Relaxed structures: Sn(100) on LaPO4(010) (monazite structure)

The metal film is strained to fit the substrate, and the learned potential PET-MAD placed it. DFT then relaxed the substrate's upper half and the film's two nearest planes, with the rest of the film rigid.

The strained film alone (56 Sn atoms), relaxed in r2SCAN+rVV10:
56
Lattice="-4.4025 -5.2095 0 16.0258 -10.4189 0 0 0 36.2382" pbc="T T F"
Sn 7.962 -11.287 21.529
Sn 6.973 -8.294 21.612
Sn 0.535 -7.567 21.606
Sn 5.961 -5.343 21.615
Sn 14.44 -12.064 21.694
Sn 13.388 -9.09 21.685
Sn -0.502 -4.633 21.746
Sn 11.81 -13.448 21.896
Sn 3.331 -6.679 21.944
Sn -3.16 -5.968 21.898
Sn 2.297 -3.693 21.913
Sn 10.773 -10.458 21.955
Sn 4.355 -9.653 21.973
Sn 9.774 -7.47 21.993
Sn 7.817 -10.66 24.478
Sn 6.789 -7.644 24.525
Sn 0.325 -6.86 24.499
Sn 5.762 -4.662 24.521
Sn 8.831 -13.612 24.568
Sn 11.318 -11.86 24.609
Sn 14.269 -11.349 24.557
Sn 3.833 -8.112 24.634
Sn 2.803 -5.121 24.612
Sn -3.679 -4.396 24.584
Sn -0.726 -3.875 24.608
Sn 1.769 -2.139 24.604
Sn 4.856 -11.105 24.651
Sn 10.283 -8.889 24.653
Sn 12.028 -13.921 27.52
Sn 14.487 -12.06 27.52
Sn 8.021 -11.316 27.52
Sn 10.996 -10.944 27.52
Sn 4.53 -10.2 27.52
Sn 13.455 -9.083 27.52
Sn 6.99 -8.339 27.52
Sn 9.964 -7.967 27.52
Sn 0.524 -7.595 27.52
Sn 3.499 -7.223 27.52
Sn 5.958 -5.362 27.52
Sn -0.508 -4.618 27.52
Sn 2.467 -4.246 27.52
Sn 1.436 -1.269 27.52
Sn 12.285 -14.665 30.454
Sn 8.795 -13.549 30.454
Sn 11.254 -11.688 30.454
Sn 14.229 -11.316 30.454
Sn 4.788 -10.944 30.454
Sn 7.763 -10.572 30.454
Sn 10.222 -8.711 30.454
Sn 3.757 -7.967 30.454
Sn 6.732 -7.595 30.454
Sn 0.266 -6.851 30.454
Sn 2.725 -4.99 30.454
Sn 5.7 -4.618 30.454
Sn -0.766 -3.874 30.454
Sn 1.694 -2.013 30.454

The substrate's slab alone (24 La, 96 O and 24 P atoms), relaxed in r2SCAN+rVV10:
144
Lattice="-4.4025 -5.2095 0 16.0258 -10.4189 0 0 0 36.2382" pbc="T T F"
O 10.416 -10.893 5.5
O -1.736 -5.684 5.5
O 6.541 -5.684 5.5
O 12.808 -11.709 6.145
O 0.657 -6.499 6.145
O 8.934 -6.499 6.145
P 11.302 -11.661 6.48
P -0.849 -6.452 6.48
P 7.428 -6.452 6.48
La 9.294 -9.073 6.584
La -2.857 -3.864 6.584
La 5.42 -3.864 6.584
O 10.884 -13.147 6.654
O 7.01 -7.938 6.654
O 3.136 -2.728 6.654
O 7.369 -10.659 6.805
O 15.646 -10.659 6.805
O 3.495 -5.45 6.805
O 3.155 -8.014 6.962
O 11.432 -8.014 6.962
O -0.72 -2.805 6.962
P 7.361 -11.908 7.71
La 5.243 -9.479 7.718
La 13.52 -9.479 7.718
P 3.487 -6.699 7.71
La 1.369 -4.27 7.718
P -0.388 -1.489 7.71
O 11.225 -10.836 7.815
O -0.927 -5.627 7.815
O 7.35 -5.627 7.815
O 8.749 -12.188 8.296
O 4.874 -6.979 8.296
O 1 -1.769 8.296
O 6.303 -11.581 8.793
O 14.58 -11.581 8.793
O 2.429 -6.371 8.793
O 9.115 -9.247 8.957
O -3.036 -4.038 8.957
O 5.241 -4.038 8.957
O 10.573 -13.91 9.569
O 6.698 -8.7 9.569
O 2.824 -3.491 9.569
La 10.231 -11.283 10.035
O 4.196 -9.74 10.044
O 12.473 -9.74 10.044
La -1.92 -6.073 10.035
La 6.357 -6.073 10.035
O 0.321 -4.531 10.044
P 12.026 -13.967 10.058
P 8.152 -8.757 10.058
P 4.277 -3.548 10.058
O 12.369 -12.543 10.493
O 0.218 -7.334 10.493
O 8.495 -7.334 10.493
O 8.287 -12.54 10.982
O 4.413 -7.331 10.982
O 0.538 -2.122 10.982
O 12.132 -15.007 11.201
O 8.257 -9.797 11.201
O 4.383 -4.588 11.201
La 6.1 -11.353 11.271
La 14.377 -11.353 11.271
P 4.04 -8.787 11.26
P 12.317 -8.787 11.26
La 2.226 -6.144 11.271
P 0.166 -3.577 11.26
O 2.534 -8.741 11.612
O 10.811 -8.741 11.612
O -1.34 -3.531 11.612
O 4.926 -9.386 12.364
O 13.203 -9.386 12.364
O 1.051 -4.177 12.364
O 10.572 -11.452 12.478
O -1.58 -6.242 12.478
O 6.697 -6.242 12.478
O 12.963 -12.097 13.23
O 0.811 -6.888 13.23
O 9.088 -6.888 13.23
P 11.457 -12.051 13.581
O 7.239 -11.041 13.638
La 9.396 -9.486 13.57
P -0.694 -6.842 13.581
P 7.583 -6.842 13.581
O 3.364 -5.831 13.638
La -2.756 -4.276 13.57
La 5.521 -4.276 13.57
O -0.51 -0.622 13.638
O 11.085 -13.506 13.86
O 7.21 -8.297 13.86
O 3.336 -3.088 13.86
O 3.126 -8.293 14.348
O 11.403 -8.293 14.348
O -0.748 -3.084 14.348
P 7.344 -12.08 14.781
O 11.301 -11.097 14.797
La 5.265 -9.554 14.805
La 13.542 -9.554 14.805
P 3.469 -6.87 14.781
O -0.85 -5.888 14.797
O 7.427 -5.888 14.797
La 1.391 -4.345 14.805
P -0.405 -1.661 14.781
O 8.798 -12.137 15.27
O 4.923 -6.927 15.27
O 1.049 -1.718 15.27
O 6.382 -11.589 15.882
O 14.659 -11.589 15.882
O 2.507 -6.379 15.882
O 9.188 -9.256 16.045
O -2.963 -4.046 16.045
O 5.314 -4.046 16.045
O 10.619 -13.858 16.545
O 6.745 -8.649 16.545
O 2.87 -3.439 16.545
O 4.27 -9.998 17.022
O 12.547 -9.998 17.022
O 0.395 -4.789 17.022
P 12.008 -14.137 17.129
La 10.25 -11.358 17.121
P 8.133 -8.928 17.129
La -1.902 -6.148 17.121
La 6.375 -6.148 17.121
P 4.259 -3.718 17.129
O 12.34 -12.821 17.876
O 0.188 -7.612 17.876
O 8.465 -7.612 17.876
O 8.126 -10.176 18.034
O -4.026 -4.966 18.034
O 4.251 -4.966 18.034
O 8.485 -12.899 18.184
O 4.61 -7.689 18.184
O 0.736 -2.48 18.184
La 6.201 -11.764 18.255
La 14.478 -11.764 18.255
La 2.327 -6.554 18.255
P 4.192 -9.176 18.356
P 12.469 -9.176 18.356
P 0.318 -3.967 18.356
O 2.686 -9.128 18.691
O 10.963 -9.128 18.691
O -1.189 -3.918 18.691
O 5.076 -9.944 19.337
O 13.353 -9.944 19.337
O 1.201 -4.735 19.337

The strained film alone (56 Sn atoms), relaxed in r2SCAN+rVV10:
56
Lattice="-4.4025 -5.2095 0 16.0258 -10.4189 0 0 0 36.2382" pbc="T T F"
Sn 12.158 -13.741 21.722
Sn 8.289 -11.576 21.735
Sn 11.127 -10.765 21.722
Sn 4.661 -10.02 21.722
Sn 13.723 -9.343 21.735
Sn 7.258 -8.599 21.735
Sn 0.792 -7.855 21.735
Sn 10.095 -7.788 21.722
Sn 3.63 -7.044 21.722
Sn 6.226 -5.622 21.735
Sn -0.239 -4.878 21.735
Sn 2.598 -4.067 21.722
Sn -1.271 -1.901 21.735
Sn 1.567 -1.09 21.722
Sn 8.97 -13.511 24.519
Sn 11.458 -11.775 24.515
Sn 14.404 -11.278 24.519
Sn 4.992 -11.03 24.515
Sn 7.938 -10.534 24.519
Sn 10.427 -8.798 24.515
Sn 3.961 -8.054 24.515
Sn 6.907 -7.557 24.519
Sn 0.441 -6.813 24.519
Sn 2.929 -5.077 24.515
Sn 5.875 -4.58 24.519
Sn -3.536 -4.332 24.515
Sn -0.59 -3.836 24.519
Sn 1.898 -2.1 24.515
Sn 12.22 -13.953 27.458
Sn 8.214 -11.349 27.458
Sn 11.188 -10.977 27.458
Sn 4.723 -10.232 27.458
Sn 13.648 -9.116 27.458
Sn 7.182 -8.372 27.458
Sn 10.157 -8 27.458
Sn 0.716 -7.628 27.458
Sn 3.691 -7.256 27.458
Sn 6.151 -5.395 27.458
Sn -0.315 -4.651 27.458
Sn 2.66 -4.279 27.458
Sn -1.347 -1.674 27.458
Sn 1.628 -1.302 27.458
Sn 8.987 -13.581 30.392
Sn 11.446 -11.721 30.392
Sn 14.421 -11.349 30.392
Sn 4.981 -10.977 30.392
Sn 7.956 -10.605 30.392
Sn 10.415 -8.744 30.392
Sn 3.949 -8 30.392
Sn 6.924 -7.628 30.392
Sn 0.458 -6.883 30.392
Sn 2.918 -5.023 30.392
Sn 5.893 -4.651 30.392
Sn -3.548 -4.279 30.392
Sn -0.573 -3.907 30.392
Sn 1.886 -2.046 30.392
